Relaxed point defects in TaVO5 (P4/n)

Each is one defect in a periodic cell, named by the atoms that it adds and removes. Nearby atoms may have rearranged, and its site needn't be the most stable one. Unless it was free, the lattice is the bulk crystal's, which may come from another functional.

V in place of one O atom (O39Ta8V9, charge +4, atomic moments summing to 0.9 μB), loosely relaxed in r2SCAN:
56
Lattice="-6.7489 -6.7489 0 6.7489 -6.7489 0 0 -6.7489 7.9782" pbc="T T T"
Ta -1.702 -8.404 0.842
V 0.313 -13.17 0.874
Ta 4.92 -8.58 0.854
O -1.793 -10.419 0.959
O -3.711 -8.738 0.978
O 2.99 -8.716 1.04
O 5.024 -6.534 1.026
O 1.764 -4.969 0.987
O -1.633 -3.759 1.033
O 0.209 -1.65 1.027
O 0.232 -8.403 1.121
O -2.054 -6.49 1.081
V -1.783 -11.751 1.971
V -5.024 -8.528 1.988
V -1.741 -5.122 2.044
V 1.648 -8.479 2.071
O 1.765 -13.491 2.334
O -0.019 -11.845 2.367
O 1.877 -7.021 2.891
O -0.265 -5.285 2.862
Ta 1.696 -5.049 2.89
O 4.985 -8.512 3.039
O -1.697 -8.404 3.037
O -3.095 -11.715 3.084
O 3.647 -11.652 3.122
O -5.226 -9.852 3.076
O 1.571 -9.849 3.144
Ta 1.756 -11.743 3.329
Ta -1.643 -15.145 4.859
O -1.602 -13.138 4.924
O -5.244 -11.973 4.871
Ta -1.634 -8.385 4.862
O 0.35 -14.938 4.994
O -1.382 -10.364 5.018
O -3.628 -8.417 5.012
O 1.522 -12.041 5.071
O 0.358 -8.159 5.138
O 5.375 -10.366 5.209
O 3.128 -8.296 5.232
O -1.628 -6.392 5.161
V -1.577 -11.785 5.949
V 1.718 -15.108 5.99
V 5.162 -11.768 6.151
V 1.698 -8.327 6.157
Ta -4.98 -11.731 6.617
O -3.096 -11.73 6.826
O 1.54 -16.607 6.885
O 3.637 -11.673 6.878
O 1.547 -9.863 6.86
O -1.62 -15.08 7.01
O -1.76 -8.506 7.013
O 1.838 -13.792 7.077
O -0.288 -11.961 7.057
Ta 1.669 -11.833 7.101
O -0.162 -18.703 7.309
O -5.101 -13.641 7.327

V in place of one O atom (O39Ta8V9, charge +6, atomic moments summing to 0.9 μB), loosely relaxed in r2SCAN:
56
Lattice="-6.7489 -6.7489 0 6.7489 -6.7489 0 0 -6.7489 7.9782" pbc="T T T"
V 0.287 -13.202 0.796
Ta -1.714 -8.403 0.848
Ta 4.83 -8.677 0.876
O -1.827 -10.446 0.98
O -3.75 -8.775 1.007
O 2.936 -8.775 1.03
O 5.108 -6.549 1.006
O 1.794 -4.943 1.007
O -1.57 -3.798 1.035
O 0.197 -1.574 1.029
O 0.213 -8.397 1.116
O -2.094 -6.498 1.082
V -1.783 -11.774 1.965
V -5.041 -8.526 2.002
V 1.605 -8.493 2.079
V -1.738 -5.16 2.055
O 1.73 -13.49 2.26
O -0.003 -11.9 2.263
O 1.901 -7.033 2.88
O -0.26 -5.337 2.875
Ta 1.665 -5.095 2.895
O 4.963 -8.507 3.016
O -1.702 -8.398 3.038
O -3.062 -11.716 3.056
O 3.647 -11.664 3.121
O -5.223 -9.836 3.057
O 1.497 -9.86 3.153
Ta 1.77 -11.729 3.331
Ta -1.646 -15.13 4.847
O -1.604 -13.133 4.92
O -5.184 -11.949 4.868
Ta -1.643 -8.387 4.866
O 0.339 -14.922 4.986
O -1.366 -10.357 5.01
O -3.632 -8.389 4.998
O 1.537 -12.034 5.067
O 5.395 -10.362 5.203
O 3.121 -8.262 5.239
O 0.358 -8.129 5.178
O -1.599 -6.382 5.196
V -1.554 -11.777 5.946
V 1.714 -15.078 5.981
V 5.171 -11.748 6.158
V 1.703 -8.311 6.173
Ta -4.922 -11.675 6.597
O -3.064 -11.709 6.849
O 1.531 -16.582 6.873
O 3.651 -11.649 6.874
O 1.564 -9.846 6.863
O -1.652 -15.11 7.023
O -1.788 -8.528 7.045
O 1.852 -13.776 7.084
O -0.27 -11.958 7.057
Ta 1.677 -11.825 7.113
O -0.107 -18.709 7.363
O -5.108 -13.578 7.395
